Relaxed crystal structures

NiHf2N2 (P-3m1), relaxed in r2SCAN:
{"group": "P-3m1", "cell": {"a": 3.54, "c": 6.527}, "sites": [["Ni", "1a", 0, 0, 0], ["Hf", "2d", "1/3", "2/3", 0.2963], ["N", "2d", "1/3", "2/3", 0.6371]]}

Zn2Hf5N3 (R-3m), relaxed in r2SCAN:
{"group": "R-3m", "cell": {"a": 3.223, "c": 48.981}, "sites": [["Zn", "6c", 0, 0, 0.0965], ["Hf", "3a", 0, 0, 0], ["Hf", "6c", 0, 0, 0.1919], ["Hf", "6c", 0, 0, 0.2816], ["N", "3b", 0, 0, 0.5], ["N", "6c", 0, 0, 0.3601]]}
